Relaxed point defects in CsInF4 (Cmcm)

Each is one defect in a periodic cell, named by the atoms that it adds and removes. Nearby atoms may have rearranged, and its site needn't be the most stable one. Unless it was free, the lattice is the bulk crystal's, which may come from another functional.

Sn in place of one In atom (Cs10F40In9Sn, charge +1), loosely relaxed in r2SCAN:
60
Lattice="-2.1202 -6.9013 -8.2904 -2.1202 6.9013 -8.2904 8.4808 0 -8.2904" pbc="T T T"
F 4.247 0.394 -22.906
F 4.238 -1.979 -21.173
F 2.13 -0.011 -20.764
In 4.238 -0.011 -20.722
F 4.229 1.987 -20.465
Cs 4.215 -3.65 -18.693
F 4.241 -0.442 -18.658
F -0.03 -0.445 -18.646
F -0.08 1.983 -16.954
F 4.234 1.987 -16.949
F -2.232 0.003 -16.589
In 0.007 0.003 -16.585
F 2.118 -0.009 -16.576
In 4.242 -0.004 -16.572
F -0.086 -1.976 -16.215
F 4.248 -2.001 -16.226
F 6.364 4.975 -16.236
Cs 2.12 -3.161 -14.518
Cs 6.373 -3.053 -14.478
F 4.262 0.433 -14.496
F -0.054 0.46 -14.53
Cs 4.205 3.641 -14.472
Cs 0.005 3.742 -14.51
F -0.008 -1.983 -12.829
F 4.241 -1.999 -12.786
F 2.12 4.909 -12.798
F -2.134 0.012 -12.481
In 0.001 0.008 -12.454
F 2.122 -0.001 -12.439
In 4.243 -0.008 -12.42
F 6.378 -0.011 -12.391
F 2.123 -4.91 -12.076
F 0.004 1.998 -12.089
F 4.249 1.982 -12.043
Cs 4.238 -3.742 -10.364
Cs 0.037 -3.644 -10.4
F -0.016 -0.432 -10.377
Cs -2.131 3.049 -10.397
Cs 2.122 3.161 -10.355
F 4.297 -0.462 -10.344
F 4.328 1.976 -8.658
F -2.123 -4.977 -8.639
F -0.004 2.002 -8.647
F -2.118 0.001 -8.293
In 0.002 0.005 -8.302
F 2.126 0.007 -8.296
In 4.237 -0.003 -8.289
F 6.475 -0.003 -8.285
F 0.008 -1.986 -7.924
F 4.325 -1.983 -7.92
F 0.003 0.442 -6.215
F 4.276 0.444 -6.227
Cs 0.028 3.648 -6.181
F 0.012 -1.988 -4.41
In 0.006 0.011 -4.151
F 2.114 0.009 -4.109
In 4.242 -0.001 -4.146
F 0.006 1.979 -3.701
F -0.001 -0.397 -1.969
Sn 0.002 -0.001 -0.002

Sn in place of one In atom (Cs10F40In9Sn, charge -1), loosely relaxed in r2SCAN:
60
Lattice="-2.1202 -6.9013 -8.2904 -2.1202 6.9013 -8.2904 8.4808 0 -8.2904" pbc="T T T"
F 4.75 0.546 -22.523
F 4.385 -2.03 -20.976
F 2.182 -0.102 -20.923
In 4.309 -0.027 -20.603
F 4.155 1.959 -20.144
F 0.199 -0.361 -18.697
Cs 4.191 -3.827 -18.562
F 3.975 -0.519 -18.567
F -2.055 0.116 -16.861
F 0.172 2.008 -16.92
F 4.12 1.975 -16.889
In 0.005 0.008 -16.583
In 4.236 -0.014 -16.536
Sn 6.283 6.811 -16.511
F -0.047 -1.994 -16.25
F 2.116 -0.125 -16.27
F 4.344 -1.999 -16.141
Cs 0.018 3.77 -14.59
Cs 2.096 -3.089 -14.523
F -0.253 0.392 -14.496
F 4.488 0.457 -14.487
Cs 4.329 3.77 -14.47
Cs 6.367 -3.353 -14.448
F 2.07 4.963 -12.865
F -0.066 -2.015 -12.768
F 4.256 -2.011 -12.804
F 2.108 -0.072 -12.796
In 2.178 -6.848 -12.498
In 0.006 -0.017 -12.426
In 4.212 -0.016 -12.435
F 6.327 -0.07 -12.234
F 2.229 -4.86 -12.095
F 0.097 1.989 -12.139
F 4.166 1.975 -12.054
F -2.056 0.048 -11.923
Cs 0.016 -3.873 -10.372
F 0.333 -0.455 -10.366
F 3.781 -0.423 -10.397
Cs -2.083 3.065 -10.37
Cs 2.037 3.331 -10.442
Cs 4.257 -3.595 -10.323
F 6.066 0.397 -8.849
F -2.07 -4.834 -8.69
F 0.139 1.907 -8.679
F -2.135 0.097 -8.568
F 3.807 2.075 -8.621
In -0.031 -0.072 -8.304
In 4.108 0.075 -8.332
F -0.168 -2.067 -7.987
F -1.974 4.465 -7.955
F 4.366 -1.909 -7.914
F 2.051 -0.268 -7.932
F 4.343 0.554 -6.263
F -0.235 0.373 -6.228
Cs 0.042 3.62 -6.22
F 0.036 -2.032 -4.612
F 2.153 0.115 -4.252
In -0.008 -0.049 -4.149
F -0.053 1.95 -3.795
F 0.151 -0.591 -2.155

Sn in place of one In atom (Cs10F40In9Sn, atomic moments summing to 0.9 μB), loosely relaxed in r2SCAN:
60
Lattice="-2.1202 -6.9013 -8.2904 -2.1202 6.9013 -8.2904 8.4808 0 -8.2904" pbc="T T T"
F 4.388 0.388 -22.757
F 4.339 -2.037 -21.045
F 2.138 -0.116 -20.879
In 4.253 -0.04 -20.673
F 4.19 1.962 -20.328
F 0.135 -0.403 -18.665
Cs 4.205 -3.779 -18.634
F 4.021 -0.474 -18.614
F 0.087 1.995 -16.938
F 4.179 1.981 -16.905
F -2.099 0.024 -16.735
In 0.031 -0.001 -16.574
In 4.256 -0.016 -16.56
F 2.139 -0.089 -16.318
F -0.034 -2.001 -16.229
F 4.336 -2.012 -16.204
F 6.355 4.85 -16.233
Cs -0.013 3.765 -14.558
Cs 2.118 -3.123 -14.523
F -0.222 0.432 -14.508
F 4.484 0.417 -14.498
Cs 6.369 -3.214 -14.448
Cs 4.247 3.725 -14.449
F -0.07 -2.003 -12.802
F 4.258 -2.015 -12.791
F 2.057 4.926 -12.825
F 2.116 -0.071 -12.718
In 2.139 -6.882 -12.459
In 0.004 -0.006 -12.446
In 4.224 -0.019 -12.435
F 6.342 -0.026 -12.236
F -2.108 0.061 -12.153
F 2.19 -4.889 -12.078
F 0.073 1.993 -12.105
F 4.176 1.974 -12.067
Cs 0.035 -3.762 -10.399
F 0.249 -0.445 -10.381
F 4.016 -0.437 -10.36
Cs -2.106 3.045 -10.37
Cs 2.094 3.253 -10.393
Cs 4.262 -3.677 -10.346
F 0.088 1.955 -8.652
F 4.11 2.002 -8.673
F -2.089 -4.87 -8.648
F -2.116 0.079 -8.565
F 6.331 0.106 -8.407
In -0.009 -0.041 -8.311
In 4.194 0.009 -8.284
Sn -2.113 6.894 -8.294
F -0.116 -2.036 -7.969
F 2.091 -0.17 -8.04
F 4.332 -1.984 -7.912
F -0.193 0.376 -6.23
F 4.281 0.509 -6.227
Cs 0.014 3.659 -6.231
F 0.019 -2.019 -4.494
In -0.015 -0.016 -4.153
F 2.123 0.07 -4.181
F -0.019 1.983 -3.794
F 0.058 -0.47 -2.079
